Relaxed structures: amorphous Si70Al23Y7 oxynitride with 65% N

A learned potential made each cell by melting and quenching, and DFT then relaxed it at 0 K.

A cell of the glass, with its volume free (Al10N39O21Si30Y3), relaxed in r2SCAN+rVV10:
103
Lattice="10.6512 0 0 0 10.6512 0 0 0 10.6512" pbc="T T T"
N 4.041 3.77 0.149
N 7.547 7.607 0.071
O 6.211 2.155 0.203
Si 6.729 9.078 0.329
O 9.451 1.838 0.545
O 4.331 6.48 0.624
Si 0.916 9.086 0.62
Si 2.452 1.121 0.712
N 8.144 4.862 0.684
O 1.97 7.747 0.679
N 7.669 10.497 0.777
O 1.865 10.294 1.199
Si 8.003 6.453 1.275
Si 6.855 1.302 1.395
N 10.132 8.967 1.559
N 5.68 8.716 1.662
Si 3.488 3.632 1.799
Si 5.168 7.105 1.885
N 2.508 2.21 1.975
Si 8.843 10.032 1.963
Si 9.381 2.165 2.147
O 6.48 6.088 2.121
Al 6.938 4.168 2.241
N 2.287 4.882 2.16
Al 2.428 6.73 2.162
N 7.738 2.451 2.399
O 10.527 3.281 2.369
N 5.816 0.696 2.608
N 9.051 6.791 2.642
N 9.684 0.628 2.834
N 4.96 3.421 2.81
Si 10.305 7.961 2.971
Si 6.153 9.724 2.981
Si 1.02 4.251 3.107
N 3.994 7.124 3.097
O 1.139 7.424 3.067
O 7.781 9.434 3.103
Al 2.034 1.689 3.64
Si 5.102 1.884 3.626
O 7.912 4.572 3.808
O 3.667 1.052 3.979
Si 9.029 5.767 4.028
N 0.021 5.2 4.164
Si 10.184 10.629 4.341
N 10.027 8.899 4.442
N 1.651 3.331 4.487
Si 4.358 7.898 4.516
N 5.388 9.357 4.457
N 1.085 0.535 4.647
Y 7.814 2.79 5.236
N 5.619 2.032 5.281
O 5.603 7.046 5.332
Al 3.979 10.451 5.273
O 9.243 0.774 5.498
Si 0.514 4.27 5.519
N 8.697 6.583 5.495
N 3.246 8.7 5.499
Si 9.209 8.16 5.814
Y 3.606 3.343 5.915
Al 6.324 8.679 6.043
N 7.967 9.269 6.221
Si 1.501 0.692 6.271
N 9.659 3.858 6.348
N 3.192 0.972 6.54
N 3.947 5.451 6.651
Si 8.478 0.087 6.831
N 6.676 4.72 6.764
Si 5.508 6.054 6.751
Al 8.547 5.353 6.904
Si 2.437 8.557 6.932
Al 5.64 1.3 7.039
N 1.511 4.422 6.962
O 7.415 1.26 7.121
N 1.249 9.808 7.075
O 5.397 10.059 7.126
O 0.79 1.734 7.316
O 1.759 7.117 7.268
O 9.993 8.073 7.265
Si 2.533 5.66 7.557
Al 0.169 3.349 7.74
N 6 7.538 7.699
Si 10.604 9.303 8.121
O 9.477 10.505 8.113
N 5.128 2.614 8.337
Si 6.276 3.972 8.338
Si 5.091 8.875 8.334
N 3.403 8.763 8.438
Y 2.569 0.411 8.712
N 8.59 5.839 8.655
O 7.65 3.393 8.999
Al 7.057 6.684 9.148
N 5.68 5.324 9.215
N 2.818 5.883 9.227
N 10.224 3.711 9.43
Al 2.246 7.621 9.52
N 0.777 8.964 9.564
O 5.859 9.417 9.642
Si 8.669 4.506 9.709
N 1.329 1.57 10.142
Si 4.769 2.335 10.083
Si 4.203 5.32 10.067
Si 10.625 2.391 10.293
N 3.863 0.964 10.418

A cell of the glass, with its volume free (Al10N39O21Si30Y3), relaxed in r2SCAN+rVV10:
103
Lattice="10.5735 0 0 0 10.5735 0 0 0 10.5735" pbc="T T T"
Si 3.467 4.639 0.017
O 3.989 7.9 0.105
O 0.662 1.548 0.259
O 6.557 7.687 0.299
N 2.727 9.951 0.302
N 6.657 10.415 0.376
N 1.841 5.112 0.453
Si 9.794 2.23 0.637
Si 5.157 6.922 0.608
Si 9.785 7.71 0.654
Si 2.048 0.865 0.812
Si 4.658 2.396 0.939
N 9.971 3.903 1.064
N 0.756 8.073 1.104
N 4.003 3.866 1.494
Al 8.596 5.104 1.51
Si 0.857 4.452 1.811
N 8.856 6.94 1.786
O 9.165 1.371 1.871
O 5.256 1.358 2.067
Al 3.167 9.689 2.128
Si 6.193 10.546 2.084
N 4.884 6.466 2.279
N 2.151 0.59 2.467
N 4.958 9.466 2.67
Si 4.495 4.848 2.808
Al 1.073 7.441 2.774
O 1.421 3.29 2.858
N 0.656 5.647 2.975
O 2.608 8.29 3.045
N 7.816 5.203 3.172
Si 8.142 6.911 3.316
Si 5.128 7.839 3.318
Si 8.746 1.26 3.424
N 7.461 10.548 3.399
N 6.756 7.831 3.684
N 5.463 3.834 3.808
O 7.94 2.603 3.882
O 3.223 5.004 3.85
Si 7.136 4.005 4.129
Al 1.671 0.898 4.152
Si 2.25 3.714 4.234
N 10.135 1.107 4.445
N 8.979 8.148 4.471
Si 7.587 9.119 4.462
N 3.049 2.297 4.63
Si 0.657 5.681 4.688
N 0.957 7.409 4.697
O 4.375 7.954 4.771
Si 4.589 2.924 4.992
Al 2.597 8.263 4.955
Y 4.827 10.293 5.121
N 2.567 10.167 5.352
N 9.778 5.82 5.532
O 5.551 1.734 5.622
Si 10.059 7.55 5.624
N 1.52 4.449 5.669
N 7.286 4.384 5.78
N 6.843 9.431 6.034
Si 9.874 1.494 6.099
O 4.506 3.776 6.417
Si 8.89 4.642 6.356
O 0.784 0.882 6.648
N 9.805 3.165 6.56
O 2.594 7.45 6.625
Si 2.352 0.268 6.948
N 8.994 0.366 7.104
N 10.473 8.223 7.124
Si 0.708 3.769 7.234
Si 6.741 5.275 7.162
N 5.744 6.634 7.153
Si 6.026 8.303 7.238
O 4.63 9.179 7.332
Al 5.332 2.331 7.373
Y 3.677 5.647 7.358
Si 7.399 10.449 7.45
Al 10.506 10 7.548
N 3.568 1.306 7.744
N 8.3 5.485 7.73
Si 1.539 8.053 7.718
N 1.769 9.717 8.121
N 6.449 1.096 8.21
O 1.406 2.612 8.156
O 6.148 4.079 8.254
N 0.304 4.881 8.44
N 7.025 9.04 8.508
Si 2.864 2.454 8.887
N 3.401 4.034 9.004
N 1.911 7.114 9.094
Al 9.153 5.142 9.207
Y 4.401 10.215 9.309
Si 1.01 5.806 9.649
Al 7.119 1.455 9.931
Si 6.219 4.33 9.922
O 8.761 2.046 9.981
O 10.035 6.408 10.133
Si 7.308 8.972 10.207
N 5.019 5.511 10.278
O 7.737 4.892 10.396
O 8.929 8.842 10.403
N 3.306 1.806 10.504
N 6.003 2.788 10.549
Al 2.212 8.253 10.566

A cell of the glass, with its volume free (Al10N39O21Si30Y3), relaxed in r2SCAN+rVV10:
103
Lattice="10.611 0 0 0 10.611 0 0 0 10.611" pbc="T T T"
N 1.23 1.847 0.102
N 0.476 6.889 0.07
O 5.752 7.03 0.083
N 5.068 4.104 0.269
Si 3.597 5.031 0.641
Si 1.868 7.805 0.578
N 2.323 9.526 0.577
Si 6.006 8.483 0.748
N 3.782 0.975 0.992
Y 6.995 5.593 1.047
N 3.175 6.723 0.994
Al 5.125 2.293 1.089
O 9.021 2.268 1.115
O 9.453 8.612 1.123
Si 0.053 2.09 1.396
N 7.71 0.11 1.451
Si 10.264 7.283 1.527
N 4.74 8.908 1.834
Si 3.549 10.1 1.798
O 3.351 4.113 1.923
O 7.195 8.126 1.873
O 0.45 3.478 2.093
Si 8.354 9.3 2.121
Si 7.892 1.64 2.202
O 1.097 7.88 2.214
Si 4.08 7.417 2.307
N 0.36 0.757 2.397
N 6.347 2.443 2.491
N 9.806 6.117 2.636
O 5.074 6.258 2.784
N 7.306 4.954 3.134
Al 0.137 4.552 3.364
Si 1.692 0.943 3.483
Si 3.03 3.898 3.453
N 3.028 10.344 3.491
N 2.533 2.35 3.595
N 9.173 9.492 3.623
N 8.659 1.573 3.726
Si 6.397 3.708 3.722
Si 9.922 0.412 3.761
Al 1.479 7.072 3.756
N 1.904 5.181 3.85
Si 8.61 5.74 3.85
N 3.262 7.635 3.867
N 4.676 4.016 4.296
Al 4.453 6.146 4.494
Y 4.313 1.649 4.706
N 9.514 4.55 4.712
N 0.661 0.506 4.804
N 8.239 7.028 4.828
Si 3.317 9.133 4.773
N 6.242 0.594 4.878
Si 7.665 1.461 5.146
Al 9.002 8.58 5.158
O 4.849 9.041 5.292
N 7.127 3.169 5.377
N 1.01 7.012 5.535
Si 1.873 5.547 5.589
O 5.753 6.436 5.596
Si 6.05 9.934 5.889
O 3.456 5.64 6.008
O 7.35 8.9 5.99
Si 8.618 4.064 6.061
O 1.249 4.185 6.116
Si 7.199 6.929 6.174
N 2.492 9.573 6.246
Si 1.499 0.445 6.253
N 8.586 0.69 6.305
N 2.801 1.571 6.299
Y 5.41 4.459 6.616
N 7.8 5.392 6.872
O 9.635 8.641 6.887
Al 0.451 7.508 7.241
N 9.56 3.251 7.271
Al 8.297 9.873 7.412
O 0.533 0.578 7.534
Si 0.425 4.121 7.504
Al 9.607 1.438 7.608
N 5.992 10.19 7.6
Si 2.897 2.111 7.85
N 6.782 7.372 7.936
Si 2.814 9.282 7.949
N 0.214 5.78 8.049
N 4.53 2.701 8.16
N 1.583 3.088 8.335
O 1.542 8.4 8.4
O 4.162 8.448 8.383
Si 7.518 5.87 8.512
Si 5.797 8.689 8.544
O 6.358 4.585 8.713
N 3.11 0.427 8.834
Al 5.09 0.814 8.755
O 8.645 0.307 8.889
Si 5.55 3.344 9.435
Si 10.235 5.75 9.656
N 8.528 5.889 9.849
N 6.155 1.808 10.022
Si 1.363 3.401 9.966
N 6.246 9.497 10.014
O 10.564 4.185 10.141
Al 7.439 0.356 10.23
O 2.508 4.529 10.198
Si 2.447 0.557 10.513

A cell of the glass, with its volume free (Al10N39O21Si30Y3), relaxed in r2SCAN+rVV10:
103
Lattice="10.5288 0 0 0 10.5288 0 0 0 10.5288" pbc="T T T"
Al 9.836 5.321 0.012
Si 9.961 8.088 0.02
N 7.962 5.412 0.071
N 5.893 8.461 0.158
O 10.042 1.167 0.269
N 4.277 2.163 0.269
N 0.738 9.307 0.291
Si 5.552 3.428 0.412
N 8.809 9.294 0.363
Si 3.262 6.627 0.473
Si 7.221 9.304 0.961
N 6.984 2.929 1.127
N 9.724 3.865 1.055
Si 10.034 10.232 1.072
Si 0.171 2.55 1.158
O 1.955 5.938 1.237
Si 2.211 9.039 1.189
N 6.593 0.26 1.289
N 10.039 6.851 1.271
Si 8.058 4.204 1.365
O 3.096 10.325 1.617
N 4.453 6.589 1.687
N 4.626 3.981 1.804
Si 5.478 7.932 1.896
Si 3.914 2.461 1.994
N 7.201 8.049 2.221
Si 0.963 6.664 2.298
Al 6.666 1.655 2.517
O 2.428 2.448 2.474
Al 8.45 6.768 2.461
N 1.71 8.196 2.621
N 10.487 1.978 2.775
N 7.86 5.095 2.832
Si 4.317 5.3 2.785
N 10.153 9.952 2.79
O 4.744 1.391 2.949
N 5.005 8.909 3.188
Al 3.972 10.325 3.503
Si 9.571 0.836 3.623
O 2.94 4.944 3.558
Si 1.012 9.306 3.706
Al 1.504 1.789 3.754
N 7.902 0.888 3.877
N 0.582 5.958 3.851
O 2.127 0.038 3.988
O 5.39 5.603 3.954
N 6.572 3.047 4.087
Si 6.772 4.715 4.094
O 8.846 7.416 4.092
Y 7.01 9.03 4.293
Si 1.688 4.789 4.573
Si 10.147 6.958 4.956
Si 7.505 2.128 5.085
N 1.419 3.073 5.075
N 0.469 8.585 5.184
N 10.236 0.777 5.265
N 4.632 10.254 5.603
N 7.102 5.293 5.737
O 8.85 3.22 5.768
O 3.361 7.771 5.804
O 5.909 7.769 5.978
Al 10.497 2.456 6.103
N 2.185 5.128 6.141
Si 10.174 9.829 6.122
O 4.091 2.313 6.242
N 9.815 5.973 6.341
Si 4.572 8.738 6.323
N 6.82 1.317 6.405
O 8.77 8.931 6.358
Si 5.089 1.099 6.541
Al 2.732 3.354 6.528
Si 8.54 4.805 6.502
Si 6.066 6.26 6.727
Si 2.981 6.464 6.714
N 4.465 5.693 7.241
O 1.847 7.168 7.722
N 0.385 2.528 7.883
Al 0.215 6.38 7.913
N 10.297 10.132 7.872
Si 7.076 0.679 8.018
O 8.204 4.447 8.05
O 4.527 8.722 7.99
Si 8.909 8.977 8.064
O 5.401 0.842 8.25
N 6.755 6.609 8.252
N 7.337 9.544 8.399
N 2.94 3.465 8.481
O 8.228 1.525 8.722
Si 4.226 4.749 8.687
Y 1.964 9.171 8.706
Al 9.932 1.257 8.808
N 9.758 7.677 8.895
Al 6.097 8.204 8.877
Si 1.111 3.645 8.977
Si 7.181 5.203 9.139
O 2.79 0.621 9.221
N 0.442 5.136 9.16
N 5.697 4.239 9.417
O 3.486 5.712 9.724
Si 2.893 2.157 9.766
N 1.453 2.783 10.475
N 3.025 8.216 10.5
Y 4.732 10.422 10.482

A cell of the glass, with its volume free (Al9N38O21Si30Y3), relaxed in r2SCAN+rVV10:
101
Lattice="10.5752 0 0 0 10.5752 0 0 0 10.5752" pbc="T T T"
Si 8.334 8.98 0.037
Y 8.768 1.61 0.14
Si 5.874 3.665 0.264
O 4.401 2.992 0.378
Si 2.279 5.051 0.379
Si 1.012 2.706 0.585
Si 3.517 7.673 0.648
Al 5.606 10.052 0.647
N 2.238 8.812 0.81
N 4.004 0.412 0.94
Si 9.746 4.919 0.901
N 7.937 7.589 0.865
N 5.897 5.199 0.972
O 6.8 2.429 1.12
N 10.053 3.231 1.063
N 0.804 5.617 1.134
O 9.058 9.935 1.241
Si 3.672 2.052 1.505
N 2.017 2.2 1.892
N 3.162 5.016 1.944
N 4.379 7.381 2.131
Si 4.781 5.642 2.178
O 6.167 0.034 2.336
N 8.945 5.466 2.337
Si 8.252 7.011 2.453
Al 1.587 8.886 2.493
Si 6.338 1.771 2.592
Si 1.676 5.647 2.648
N 4.66 2.049 2.948
Si 9.432 9.656 2.883
O 0.409 10.023 2.93
Al 4.511 0.15 3.146
O 6.775 7.097 3.157
N 1.937 7.209 3.377
O 9.975 2.412 3.54
Al 1.223 2.486 3.538
Al 9.604 4.225 3.472
N 9.157 8.088 3.508
N 3.073 9.57 3.508
Si 3.529 7.847 3.59
O 8.638 0.137 3.774
N 0.972 4.502 3.778
O 5.312 5.296 3.771
N 7.218 2.272 3.879
Si 8.724 1.657 4.359
Si 6.172 6.632 4.601
N 1.75 1.338 4.941
O 8.653 4.268 4.937
O 4.52 0.173 5.045
N 4.605 7.611 5.004
Si 2.745 10.554 4.989
Y 5.567 3.293 5.153
Si 9.104 7.575 5.223
Si 1.116 5.333 5.341
N 10.245 6.309 5.558
N 7.498 7.033 5.627
N 2.739 5.4 5.807
N 9.327 1.659 5.933
Si 9.428 4.889 6.217
O 5.542 5.604 6.217
Si 4.014 6.359 6.23
Al 4.576 9.267 6.179
Al 0.478 1.378 6.295
O 0.385 4.12 6.326
N 2.704 9.523 6.329
O 9.441 8.711 6.372
N 6.796 2.44 6.763
Si 8.266 1.757 7.247
O 4.373 3.146 7.327
Al 7.045 6.234 7.262
N 8.372 5.015 7.497
N 8.037 0.089 7.703
N 3.864 7.14 7.749
N 5.583 9.26 7.671
Si 9.341 9.576 7.737
N 0.319 10.417 7.684
O 1.2 2.094 7.769
Y 2.336 3.884 7.803
Si 1.861 9.525 7.763
Si 5.738 2.63 8.055
O 1.408 5.694 8.272
O 1.54 8.183 8.55
Si 6.559 10.395 8.497
N 8.87 2.496 8.691
Si 2.408 6.827 8.67
Si 5.168 7.931 8.677
O 5.619 1.144 8.774
Si 1.078 0.928 8.871
Si 8.209 4.066 8.893
N 6.467 6.896 8.891
N 2.497 0.014 9.025
N 6.444 3.698 9.238
O 9.257 8.857 9.235
N 1.945 3.629 10.093
N 7.054 10.047 10.142
N 8.603 5.044 10.219
N 3.079 6.381 10.199
N 4.495 8.733 10.18
O 0.476 1.271 10.323
Al 7.15 6.204 10.472
Si 3.11 9.953 10.475

A cell of the glass, with its volume free (Al10N39O21Si30Y3), relaxed in r2SCAN+rVV10:
103
Lattice="10.5989 0 0 0 10.5989 0 0 0 10.5989" pbc="T T T"
Si 7.524 9.731 0.288
N 5.2 1.978 0.387
Si 1.95 4.793 0.454
Si 6.144 6.191 0.46
N 8.3 8.215 0.452
N 4.787 7.004 0.892
Si 1.074 7.391 0.903
Si 5.584 0.396 1.021
N 0.843 0.862 1.102
Al 4.215 3.312 1.297
O 1.129 3.653 1.322
Y 9.202 4.647 1.434
N 2.242 6.209 1.367
N 10.211 6.694 1.367
N 7.286 0.357 1.455
O 1.697 8.808 1.483
N 7.125 5.586 1.622
Si 1.397 2.196 2.034
Si 9.183 7.89 1.957
Si 3.815 6.393 2.143
Si 0.782 10.026 2.059
O 3.081 2.162 2.213
N 9.838 9.369 2.42
N 4.788 10.418 2.434
N 4.35 4.743 2.545
O 8.73 2.748 2.731
O 6.481 8.113 2.735
Al 7.461 1.524 2.935
Si 6.997 6.549 3.051
Al 4.314 1.352 3.325
N 4.049 7.675 3.324
Si 5.186 8.956 3.262
N 5.803 2.506 3.365
N 8.57 7.075 3.378
N 0.711 2.247 3.57
N 10.291 4.694 3.559
O 1.122 10.389 3.655
Si 5.343 4.155 3.837
Si 9.889 3.079 3.906
Al 9.949 9.866 4.155
O 8.614 0.5 4.333
N 6.412 5.47 4.31
Si 9.666 6.147 4.277
Al 1.342 5.204 4.434
N 0.512 6.849 4.628
Al 1.708 1.195 4.696
O 3.472 1.225 4.837
N 2.986 5.929 4.885
Si 3.498 7.505 4.915
O 5.531 9.336 4.861
O 2.379 8.669 5.111
O 4.594 3.89 5.392
N 9.142 2.806 5.478
N 1.804 3.832 5.626
N 8.874 5.596 5.644
Si 1.008 7.994 5.729
Si 8.404 1.275 5.821
Si 7.211 5.833 5.831
N 10.426 9.209 5.802
O 6.844 1.441 5.911
Si 3.208 4.698 5.978
O 7.003 7.409 6.06
Si 5.823 8.501 6.284
N 1.065 1.141 6.409
Y 4.962 1.939 6.449
N 4.371 7.607 6.454
Si 8.895 4.174 6.555
Si 0.103 10.425 6.929
Al 0.981 2.982 6.962
N 9.047 0.362 7.186
N 7.26 4.702 7.199
N 1.555 7.491 7.284
N 6.507 9.468 7.532
Si 3.216 6.982 7.628
N 10.093 3.833 7.696
N 3.329 5.213 7.659
O 3.989 0.374 7.849
Al 2.308 0.848 7.91
Si 8.141 9.693 8.02
N 2.13 2.622 8.389
O 4.755 3.174 8.446
O 8.916 8.291 8.365
N 1.032 10.128 8.418
O 6.421 1.41 8.626
Al 5.493 10.507 8.635
Si 1.54 8.447 8.725
Si 3.27 3.85 8.793
Si 7.264 5.273 8.837
N 3.239 8.003 9.053
Si 10.101 4.495 9.229
N 6.208 6.494 9.403
Si 5.877 2.617 9.543
N 8.902 5.745 9.451
O 8.329 10.414 9.577
O 6.898 3.889 9.76
O 0.928 5.066 9.796
Si 9.354 7.468 9.777
Y 10.236 1.183 9.87
N 0.473 7.836 9.914
Al 4.805 7.975 9.977
O 9.686 3.256 10.256
N 5.742 9.71 10.342
N 3.383 4.161 10.462
